Relaxed structures from a DFT study of the asymmetric 12.7° tilt grain boundary about [110], (-6 6 7)/(-7 7 5) in CsCl-type RuAl

They can include metastable forms and reference structures, such as a clean host or a free molecule. Learned potentials proposed many of the starting structures, and made any amorphous part.

A form of the boundary (177 Al and 177 Ru atoms), relaxed in r2SCAN:
354
Lattice="4.2186 0 0.0016 2.1093 23.298 -0.0003 2.1074 3.9054 48.3821" pbc="T T T"
Al 2.109 0 0
Al 4.219 3.679 0.169
Ru 4.218 13.478 0.22
Al 2.11 7.327 0.415
Ru 2.109 17.116 0.539
Al 4.219 10.976 0.774
Ru 4.219 20.77 0.752
Ru 4.219 1.164 0.896
Ru 2.11 4.838 1.106
Al 2.109 14.638 1.217
Ru 4.219 8.481 1.382
Al 4.219 18.269 1.485
Al 2.11 21.934 1.649
Al 2.11 2.325 1.791
Ru 2.11 12.143 1.784
Al 4.22 5.988 2.052
Ru 4.218 15.781 2.193
Al 2.11 9.631 2.35
Ru 2.11 19.415 2.407
Ru 4.22 23.097 2.538
Ru 4.22 3.488 2.734
Al 4.22 13.308 2.817
Ru 2.111 7.135 3.007
Al 2.109 16.929 3.16
Ru 4.219 10.804 3.322
Al 4.22 20.571 3.314
Al 4.22 0.962 3.426
Al 2.111 4.648 3.682
Ru 2.111 14.454 3.836
Al 4.22 8.295 3.951
Ru 4.219 18.065 4.092
Ru 6.329 21.731 4.196
Ru 2.111 2.146 4.324
Al 2.111 11.958 4.328
Ru 4.22 5.8 4.636
Ru 2.111 9.449 4.9
Al 4.22 15.6 4.862
Al 2.11 19.216 5
Al 4.221 22.905 5.064
Al 4.22 3.31 5.29
Ru 4.22 13.121 5.434
Al 2.111 6.951 5.597
Al 4.221 10.59 5.825
Ru 2.11 16.726 5.811
Ru 4.221 0.793 5.942
Ru 4.22 20.374 5.884
Ru 2.111 4.488 6.261
Ru 4.221 8.075 6.512
Al 2.111 14.289 6.547
Al 4.22 17.862 6.731
Al 6.33 21.552 6.733
Al 2.112 1.98 6.801
Ru 2.111 11.766 6.866
Al 4.221 5.633 7.264
Al 2.111 9.197 7.406
Ru 4.22 15.366 7.583
Ru 2.111 19.035 7.608
Ru 4.221 22.742 7.581
Ru 4.221 3.185 7.852
Al 4.221 12.913 8.087
Ru 2.112 6.759 8.234
Ru 4.221 10.297 8.354
Al 6.33 23.93 8.403
Al 2.111 16.515 8.524
Al 4.221 20.23 8.451
Al 2.112 4.369 8.868
Al 4.221 7.862 9.062
Al 2.112 11.405 9.194
Ru 2.112 1.873 9.27
Ru 6.331 21.442 9.266
Ru 4.221 17.756 9.376
Ru 2.111 13.937 9.468
Ru 4.221 5.475 10.085
Ru 2.112 9.059 10.071
Al 4.222 22.659 10.081
Al 2.112 19.004 10.217
Al 4.222 3.015 10.318
Al 4.221 15.29 10.344
Ru 4.221 10.502 10.832
Al 2.112 6.638 10.864
Ru 6.332 23.894 10.868
Ru 4.222 20.273 11.017
Ru 2.112 16.607 11.21
Al 2.113 1.746 11.623
Al 2.112 11.854 11.601
Ru 4.223 8.058 11.679
Al 6.332 21.527 11.823
Ru 4.221 13.096 11.851
Al 4.222 17.918 12.012
Al 2.114 4.4 12.475
Ru 2.113 9.453 12.537
Al 2.113 14.416 12.518
Ru 4.223 22.811 12.601
Ru 6.331 19.217 12.827
Ru 4.223 5.821 12.905
Ru 4.222 15.675 13.192
Al 6.332 24.163 13.296
Al 4.223 10.862 13.356
Al 4.222 20.513 13.596
Al 2.114 7.18 13.761
Ru 2.113 2.257 13.914
Al 2.113 16.956 13.922
Ru 2.113 12.15 13.963
Ru 4.223 8.499 14.337
Al 4.223 3.619 14.434
Ru 6.332 21.861 14.359
Al 4.223 13.464 14.523
Ru 4.223 18.265 14.689
Ru 2.114 4.94 14.964
Al 4.223 23.232 15.072
Al 2.113 9.84 15.162
Ru 2.113 14.751 15.186
Al 6.333 19.581 15.422
Al 4.224 6.251 15.641
Ru 4.223 1.326 15.703
Ru 4.223 11.166 15.829
Al 4.223 16.029 15.87
Ru 4.224 20.936 16.158
Ru 2.115 7.579 16.324
Al 2.114 2.688 16.386
Al 2.114 12.491 16.5
Ru 6.333 17.348 16.586
Al 6.333 22.313 16.864
Ru 4.223 4.002 16.953
Al 4.224 8.884 17.003
Ru 4.224 13.8 17.129
Al 4.224 18.665 17.289
Ru 4.224 23.649 17.546
Al 2.114 5.314 17.563
Ru 2.115 10.208 17.713
Al 2.115 15.102 17.8
Ru 6.333 20.01 17.994
Al 4.224 1.702 18.207
Ru 4.224 6.627 18.242
Al 4.225 11.537 18.382
Ru 4.225 16.424 18.487
Al 4.224 21.353 18.697
Ru 2.115 3.035 18.867
Al 2.115 7.938 18.908
Ru 2.116 12.854 19.052
Al 6.334 17.743 19.175
Ru 6.333 22.685 19.386
Al 4.225 4.354 19.498
Ru 4.225 9.262 19.594
Al 4.225 14.167 19.712
Ru 4.225 19.07 19.866
Ru 2.116 5.674 20.148
Al 4.224 24.029 20.06
Al 2.116 10.588 20.275
Ru 6.335 15.486 20.389
Al 6.334 20.397 20.557
Ru 4.224 2.061 20.726
Al 4.226 6.993 20.814
Ru 4.226 11.905 20.947
Al 4.226 16.805 21.068
Ru 4.225 21.73 21.242
Al 2.116 3.393 21.393
Ru 2.117 8.317 21.485
Al 2.117 13.225 21.621
Ru 6.335 18.126 21.753
Al 6.335 23.065 21.921
Ru 4.226 4.721 22.044
Al 4.226 9.64 22.166
Ru 4.226 14.544 22.29
Al 4.226 19.452 22.434
Ru 4.226 24.395 22.591
Al 2.117 6.045 22.708
Ru 2.117 10.959 22.842
Al 6.336 15.862 22.966
Ru 6.335 20.778 23.116
Al 4.226 2.432 23.258
Ru 4.227 7.371 23.379
Al 4.227 12.281 23.519
Ru 4.227 17.185 23.644
Al 4.226 22.107 23.79
Ru 2.118 3.764 23.924
Al 2.118 8.694 24.058
Ru 2.117 13.601 24.191
Al 6.336 18.507 24.323
Ru 6.336 23.437 24.458
Al 4.227 5.094 24.591
Ru 4.227 10.016 24.738
Al 4.227 14.92 24.863
Ru 4.227 19.83 25.002
Al 4.227 24.769 25.124
Ru 2.118 6.423 25.266
Al 2.118 11.339 25.416
Ru 6.336 16.242 25.539
Al 6.337 21.156 25.674
Ru 4.228 2.806 25.791
Al 4.228 7.749 25.947
Ru 4.227 12.658 26.092
Al 4.227 17.561 26.215
Ru 4.228 22.48 26.338
Al 2.119 4.136 26.461
Ru 2.118 9.075 26.628
Al 6.337 13.976 26.76
Ru 6.337 18.884 26.897
Al 6.338 23.808 26.988
Ru 4.229 5.471 27.139
Al 4.228 10.396 27.313
Ru 4.228 15.296 27.435
Al 4.228 20.208 27.568
Ru 4.229 25.14 27.655
Al 2.119 6.804 27.825
Ru 2.119 11.715 27.992
Al 6.338 16.613 28.107
Ru 6.337 21.527 28.234
Al 4.23 3.172 28.321
Ru 4.229 8.131 28.515
Al 4.228 13.034 28.669
Ru 4.229 17.939 28.788
Al 4.229 22.847 28.884
Ru 2.121 4.516 28.995
Al 2.119 9.458 29.206
Ru 6.338 14.347 29.329
Al 6.339 19.263 29.474
Ru 6.339 24.166 29.515
Al 4.23 5.848 29.685
Ru 4.229 10.778 29.894
Al 4.229 15.664 29.999
Ru 4.23 20.574 30.14
Al 4.229 25.499 30.175
Ru 2.12 7.192 30.387
Al 6.338 12.099 30.582
Ru 6.338 16.993 30.669
Ru 4.229 3.552 30.836
Al 6.34 21.887 30.819
Al 4.23 8.536 31.093
Ru 4.229 13.401 31.252
Al 4.229 18.317 31.379
Ru 4.23 23.199 31.428
Al 2.12 4.888 31.518
Ru 2.12 9.853 31.796
Al 6.339 14.71 31.882
Al 6.34 24.513 31.995
Ru 6.339 19.623 32.057
Ru 4.23 6.265 32.224
Al 4.23 11.172 32.511
Ru 4.231 16.036 32.553
Al 4.23 20.95 32.741
Ru 4.231 25.875 32.678
Al 2.121 7.62 32.96
Ru 6.34 12.451 33.196
Al 6.34 17.361 33.22
Al 4.231 3.969 33.309
Ru 6.339 22.261 33.418
Ru 4.231 8.936 33.693
Al 4.231 13.737 33.858
Al 4.231 23.583 33.947
Ru 2.121 5.34 34.023
Ru 4.231 18.703 34.044
Ru 6.34 15.051 34.419
Al 6.34 10.245 34.46
Ru 6.341 24.944 34.467
Al 6.34 20.021 34.62
Al 4.231 6.688 34.786
Al 4.231 16.339 35.025
Al 2.122 3.038 35.086
Ru 4.231 11.526 35.19
Ru 4.23 21.38 35.476
Ru 2.122 7.985 35.555
Ru 4.231 4.391 35.78
Ru 6.34 17.748 35.844
Al 6.341 12.785 35.863
Al 6.339 22.802 35.906
Al 4.232 9.283 36.37
Ru 4.232 14.105 36.53
Al 2.122 5.674 36.559
Ru 4.231 19.143 36.703
Al 6.342 15.347 36.78
Al 6.34 25.455 36.758
Ru 6.342 10.594 37.171
Ru 4.232 6.928 37.365
Ru 2.121 3.307 37.513
Ru 4.233 16.699 37.55
Al 6.341 20.563 37.517
Al 4.233 11.911 38.038
Al 4.232 24.186 38.063
Al 6.341 8.197 38.165
Al 4.231 4.542 38.3
Ru 6.342 18.142 38.311
Ru 4.232 21.726 38.296
Ru 6.343 13.265 38.914
Ru 4.232 9.445 39.005
Ru 2.122 5.759 39.116
Ru 6.342 25.329 39.112
Al 6.342 15.796 39.187
Al 4.233 19.339 39.319
Al 6.342 22.833 39.513
Al 4.233 6.971 39.93
Al 6.342 10.687 39.857
Al 2.123 3.271 39.978
Ru 4.233 16.905 40.027
Ru 6.342 20.442 40.147
Al 4.233 14.288 40.294
Ru 4.233 24.017 40.529
Ru 4.233 4.459 40.8
Ru 6.342 8.166 40.774
Ru 4.233 11.835 40.798
Al 6.342 18.005 40.975
Al 4.233 21.568 41.117
Ru 6.342 15.435 41.515
Al 2.124 5.65 41.648
Al 6.342 25.221 41.581
Al 4.234 9.339 41.651
Al 6.343 12.912 41.835
Ru 4.233 19.126 41.869
Ru 6.342 22.713 42.12
Ru 4.233 26.408 42.439
Ru 4.234 6.827 42.498
Ru 6.343 10.476 42.571
Al 4.233 16.611 42.556
Al 6.343 20.25 42.784
Ru 4.234 14.08 42.947
Al 4.233 23.892 43.091
Al 4.233 4.296 43.317
Al 6.343 7.985 43.382
Al 4.233 11.601 43.519
Ru 6.342 17.752 43.482
Ru 4.234 21.401 43.745
Al 6.343 15.243 44.053
Ru 6.343 25.056 44.058
Ru 2.124 5.471 44.185
Ru 4.235 9.136 44.289
Al 4.233 18.907 44.431
Ru 6.343 12.747 44.545
Al 6.343 22.553 44.7
Al 4.233 26.239 44.955
Al 4.234 6.631 45.067
Ru 4.234 16.397 45.06
Al 6.344 10.272 45.221
Ru 6.343 20.066 45.374
Al 4.234 13.894 45.565
Ru 4.234 23.714 45.647
Ru 4.234 4.104 45.844
Ru 6.344 7.786 45.975
Al 6.343 17.571 46.032
Ru 4.236 11.42 46.189
Al 4.234 21.213 46.329
Ru 6.343 15.058 46.598
Al 6.343 24.876 46.59
Al 6.343 5.268 46.732
Al 4.235 8.932 46.897
Ru 4.234 18.721 46.999
Al 6.345 12.563 47.165
Ru 6.343 22.364 47.276
Ru 4.234 26.037 47.486
Ru 4.235 6.431 47.63
Al 4.234 16.225 47.607
Ru 6.344 10.085 47.843
Al 6.344 19.874 47.966
Ru 4.235 13.723 48.162
Al 4.234 23.523 48.213

A form of the boundary (182 Al and 182 Ru atoms), relaxed in r2SCAN:
364
Lattice="4.2186 0 0.0016 2.1093 23.298 -0.0073 2.1064 3.9185 49.6596" pbc="T T T"
Ru 2.109 0 0
Al 4.219 13.476 0.073
Ru 4.219 3.671 0.318
Al 2.11 17.127 0.288
Ru 2.109 7.315 0.659
Al 4.219 20.796 0.654
Ru 4.218 10.969 0.837
Al 4.219 1.158 0.946
Ru 2.11 14.631 0.991
Al 2.11 4.827 1.321
Ru 4.219 18.29 1.267
Al 4.219 8.471 1.594
Ru 2.109 21.947 1.611
Al 2.11 12.121 1.742
Ru 2.11 2.324 1.907
Al 4.22 15.782 1.905
Ru 4.219 5.979 2.298
Al 2.11 19.451 2.258
Ru 2.11 9.614 2.515
Ru 4.22 13.273 2.647
Al 4.219 23.108 2.556
Al 4.22 3.484 2.871
Ru 2.11 16.949 2.858
Ru 4.219 20.602 3.222
Al 2.111 7.131 3.267
Al 4.22 10.767 3.423
Ru 4.219 0.978 3.498
Al 2.111 14.428 3.545
Al 4.22 18.107 3.841
Ru 2.11 4.645 3.921
Ru 4.22 8.275 4.205
Al 6.329 21.763 4.18
Ru 2.111 11.913 4.319
Al 2.111 2.127 4.439
Ru 4.22 15.601 4.449
Ru 2.11 19.262 4.837
Al 4.22 5.821 4.941
Al 2.111 9.419 5.125
Ru 4.22 22.919 5.11
Al 4.22 13.074 5.198
Ru 4.22 3.328 5.421
Al 2.111 16.758 5.382
Al 4.22 20.434 5.822
Ru 2.111 6.942 5.903
Al 4.22 0.769 6.033
Ru 4.22 10.559 6.022
Ru 2.111 14.246 6.085
Ru 4.22 17.955 6.421
Al 2.111 4.481 6.571
Ru 6.329 21.557 6.751
Al 4.22 8.068 6.864
Al 2.111 11.715 6.889
Al 4.22 15.424 6.93
Ru 2.111 1.937 6.953
Al 2.111 19.134 7.48
Ru 4.22 5.602 7.611
Ru 4.22 12.883 7.74
Al 4.22 22.69 7.66
Ru 2.111 9.22 7.761
Al 4.221 3.075 7.873
Ru 2.111 16.648 7.892
Ru 4.22 20.22 8.472
Al 4.221 10.399 8.629
Al 2.111 14.053 8.574
Ru 6.329 23.837 8.577
Al 2.112 6.732 8.651
Al 4.22 17.797 9.009
Al 2.111 1.638 9.346
Ru 2.112 4.178 9.252
Al 6.33 21.362 9.339
Ru 4.221 15.241 9.392
Ru 4.221 7.945 9.548
Ru 2.112 11.594 9.462
Al 2.111 16.351 10.214
Al 4.222 12.807 10.295
Ru 4.221 22.551 10.316
Ru 4.219 2.905 10.387
Al 2.112 9.152 10.422
Ru 2.111 18.904 10.405
Al 4.222 5.555 10.463
Al 6.33 23.75 11.044
Ru 2.113 14.043 11.088
Al 4.22 20.132 11.086
Ru 4.222 10.431 11.242
Ru 2.112 6.738 11.443
Al 4.222 15.317 11.832
Al 2.111 1.988 11.896
Al 2.112 11.691 12.048
Ru 6.331 21.458 12.081
Al 4.222 8.061 12.24
Ru 2.113 16.706 12.507
Ru 4.221 3.308 12.656
Ru 4.222 12.998 12.839
Al 4.223 17.968 12.884
Ru 4.221 22.878 12.909
Al 2.112 4.65 12.987
Ru 2.113 9.368 13.065
Ru 6.333 19.331 13.301
Ru 4.222 5.809 13.526
Al 2.113 14.347 13.577
Al 4.222 10.677 13.847
Al 6.331 24.231 13.769
Al 2.113 7.131 14.248
Ru 4.223 15.706 14.244
Al 4.223 20.612 14.162
Ru 2.113 2.287 14.301
Ru 2.113 12.029 14.615
Ru 6.332 21.932 14.732
Al 2.114 17.044 14.934
Ru 4.223 8.42 14.971
Al 4.222 3.596 15.163
Al 4.223 13.395 15.352
Ru 4.223 18.391 15.407
Al 4.223 23.289 15.54
Ru 2.113 4.923 15.593
Al 2.114 9.743 15.698
Ru 2.114 14.724 16.063
Al 6.333 19.7 16.06
Ru 4.223 1.294 16.241
Al 4.223 6.209 16.236
Ru 4.223 11.09 16.44
Al 4.223 16.104 16.725
Ru 4.223 21.025 16.716
Al 2.114 2.648 16.881
Ru 2.114 7.525 16.92
Al 2.114 12.429 17.168
Ru 6.332 17.439 17.37
Al 6.333 22.319 17.407
Ru 4.223 3.972 17.589
Al 4.224 8.831 17.598
Ru 4.224 13.783 17.878
Al 4.223 18.759 17.978
Ru 4.224 23.659 18.096
Al 2.114 5.285 18.183
Ru 2.115 10.16 18.31
Al 2.114 15.139 18.569
Ru 6.333 20.068 18.647
Al 4.224 1.684 18.782
Ru 4.224 6.597 18.85
Al 4.224 11.491 19.014
Ru 4.224 16.466 19.233
Al 4.224 21.383 19.298
Ru 2.115 3.013 19.439
Al 2.115 7.906 19.519
Ru 2.115 12.834 19.717
Al 6.333 17.791 19.901
Ru 6.334 22.704 19.986
Al 4.224 4.333 20.125
Ru 4.225 9.229 20.2
Al 4.224 14.175 20.417
Ru 4.224 19.114 20.546
Al 4.225 24.033 20.653
Ru 2.115 5.652 20.761
Al 2.116 10.554 20.888
Ru 6.333 15.5 21.101
Al 6.334 20.432 21.209
Ru 4.226 2.051 21.334
Al 4.225 6.967 21.427
Ru 4.225 11.885 21.58
Al 4.224 16.835 21.773
Ru 4.225 21.757 21.87
Al 2.116 3.381 21.994
Ru 2.116 8.289 22.098
Al 2.115 13.215 22.275
Ru 6.334 18.159 22.44
Al 6.335 23.076 22.549
Ru 4.225 4.7 22.668
Al 4.225 9.611 22.773
Ru 4.225 14.549 22.964
Al 4.226 19.486 23.103
Ru 4.226 24.402 23.212
Al 2.116 6.022 23.327
Ru 2.116 10.937 23.457
Al 6.335 15.883 23.648
Ru 6.336 20.806 23.769
Al 4.226 2.426 23.89
Ru 4.226 7.342 23.996
Al 4.226 12.265 24.14
Ru 4.226 17.21 24.322
Al 4.227 22.128 24.432
Ru 2.117 3.749 24.553
Al 2.117 8.663 24.663
Ru 2.117 13.6 24.83
Al 6.336 18.536 24.997
Ru 6.336 23.451 25.107
Al 4.226 5.071 25.228
Ru 4.227 9.989 25.338
Al 4.227 14.934 25.52
Ru 4.227 19.857 25.665
Al 4.227 24.773 25.77
Ru 2.117 6.393 25.892
Al 2.118 11.317 26.012
Ru 6.337 16.262 26.203
Al 6.337 21.178 26.333
Ru 4.227 2.797 26.448
Al 4.227 7.713 26.558
Ru 4.228 12.651 26.696
Al 4.228 17.588 26.887
Ru 4.227 22.499 26.992
Al 2.118 4.123 27.111
Ru 2.119 9.04 27.22
Al 6.337 13.984 27.386
Ru 6.337 18.91 27.562
Al 6.337 23.818 27.666
Ru 4.227 5.442 27.79
Al 4.229 10.364 27.887
Ru 4.228 15.314 28.08
Al 4.228 20.232 28.233
Ru 4.227 25.148 28.326
Al 2.119 6.767 28.451
Ru 2.12 11.699 28.559
Al 6.337 16.645 28.772
Ru 6.338 21.547 28.899
Al 4.228 3.166 29.007
Ru 4.229 8.086 29.114
Al 4.229 13.024 29.243
Ru 4.228 17.97 29.46
Al 4.229 22.866 29.535
Ru 2.119 4.495 29.674
Al 2.12 9.408 29.759
Ru 6.338 14.365 29.943
Al 6.338 19.293 30.141
Ru 6.338 24.186 30.221
Al 4.229 5.816 30.362
Ru 4.229 10.733 30.427
Al 4.229 15.708 30.646
Ru 4.229 20.602 30.81
Al 4.229 25.515 30.878
Ru 2.12 7.131 31.013
Al 6.338 12.06 31.091
Ru 6.338 17.039 31.35
Al 6.339 21.914 31.477
Ru 4.229 3.54 31.564
Al 4.23 8.44 31.682
Ru 4.229 13.417 31.782
Al 4.229 18.369 32.062
Ru 4.23 23.228 32.071
Al 2.12 4.88 32.253
Ru 2.121 9.76 32.29
Al 6.339 14.771 32.492
Ru 6.339 19.674 32.741
Al 6.339 24.551 32.779
Ru 4.23 6.174 32.944
Al 4.23 11.095 32.935
Ru 4.23 16.109 33.22
Al 4.23 20.99 33.424
Ru 4.23 25.905 33.419
Al 2.12 7.499 33.6
Ru 6.339 12.475 33.597
Al 6.339 17.456 33.962
Al 4.23 3.91 34.12
Ru 6.34 22.276 34.067
Ru 4.23 8.808 34.253
Al 4.23 13.804 34.308
Al 4.231 23.603 34.497
Al 6.339 10.155 34.726
Ru 4.23 18.779 34.689
Ru 2.121 5.267 34.928
Ru 6.34 15.17 35.045
Ru 4.23 11.494 35.417
Al 6.34 20.068 35.412
Ru 6.34 24.912 35.359
Al 4.23 6.587 35.499
Al 4.23 16.522 35.813
Al 2.122 2.969 35.891
Al 6.34 12.852 36.083
Ru 4.231 21.39 36.134
Ru 2.12 7.868 36.359
Ru 6.34 17.831 36.595
Al 6.341 22.549 36.674
Ru 4.232 4.321 36.751
Al 4.23 9.231 36.776
Ru 4.231 14.202 36.821
Ru 4.232 23.891 37.004
Ru 6.34 10.493 37.153
Al 4.231 19.138 37.421
Ru 2.122 5.741 37.58
Al 6.341 15.508 37.612
Al 4.231 11.883 37.828
Al 6.342 25.211 37.764
Ru 6.341 20.461 38.217
Ru 4.231 16.769 38.418
Al 2.123 3.449 38.616
Al 4.233 7.067 38.574
Ru 6.34 13.157 38.572
Al 6.341 18.047 39.238
Al 4.231 21.644 39.197
Ru 4.232 4.648 39.344
Ru 6.342 8.295 39.256
Ru 4.233 24.294 39.274
Al 6.342 10.848 39.446
Al 4.231 14.392 39.365
Ru 4.232 19.254 40.112
Ru 6.341 15.605 40.198
Al 2.123 5.838 40.321
Ru 4.232 11.958 40.268
Al 6.342 25.561 40.315
Ru 6.341 23.021 40.408
Al 4.233 9.402 40.651
Al 4.232 16.8 41.031
Al 6.341 20.467 41.01
Ru 2.124 3.362 41.084
Al 6.342 13.146 41.087
Ru 4.233 6.979 41.188
Ru 6.342 10.551 41.768
Al 4.232 24.124 41.787
Ru 4.233 14.317 41.92
Ru 6.342 17.979 41.899
Al 4.233 4.509 42
Ru 4.233 21.597 42.049
Al 6.342 8.065 42.18
Al 4.233 11.775 42.73
Ru 6.342 25.263 42.707
Al 6.342 15.485 42.772
Al 4.233 19.131 42.796
Ru 2.124 5.642 42.909
Al 6.342 22.718 43.089
Ru 4.233 9.244 43.239
Ru 6.342 12.953 43.575
Ru 4.233 16.641 43.638
Al 4.233 26.43 43.627
Al 4.233 6.765 43.838
Ru 6.342 20.257 43.757
Ru 4.233 23.872 44.239
Al 6.342 10.441 44.278
Al 4.233 14.125 44.463
Al 6.342 17.78 44.535
Ru 4.233 4.28 44.55
Al 4.233 21.378 44.719
Ru 6.343 7.937 44.823
Ru 4.233 11.598 45.211
Al 6.342 25.072 45.221
Ru 6.342 15.286 45.341
Al 2.124 5.436 45.481
Ru 4.233 18.925 45.455
Ru 6.343 22.554 45.739
Al 4.233 9.092 45.819
Al 6.342 12.771 46.115
Al 4.233 16.432 46.237
Ru 4.234 26.221 46.162
Ru 4.234 6.598 46.438
Al 6.342 20.068 46.393
Ru 6.343 10.25 46.802
Al 4.233 23.715 46.789
Ru 4.233 13.926 47.013
Al 4.234 4.091 47.104
Ru 6.343 17.585 47.145
Al 6.343 7.748 47.402
Ru 4.234 21.22 47.362
Al 4.233 11.417 47.755
Ru 6.343 24.875 47.753
Al 6.343 15.078 47.918
Ru 6.344 5.252 48.049
Al 4.234 18.728 48.066
Al 6.343 22.372 48.339
Ru 4.234 8.909 48.393
Ru 6.343 12.568 48.67
Al 4.234 26.041 48.714
Ru 4.234 16.23 48.823
Al 4.234 6.403 49.006
Ru 6.344 19.884 49.001
Ru 4.234 23.528 49.342
Al 6.343 10.073 49.372
Al 4.234 13.723 49.587
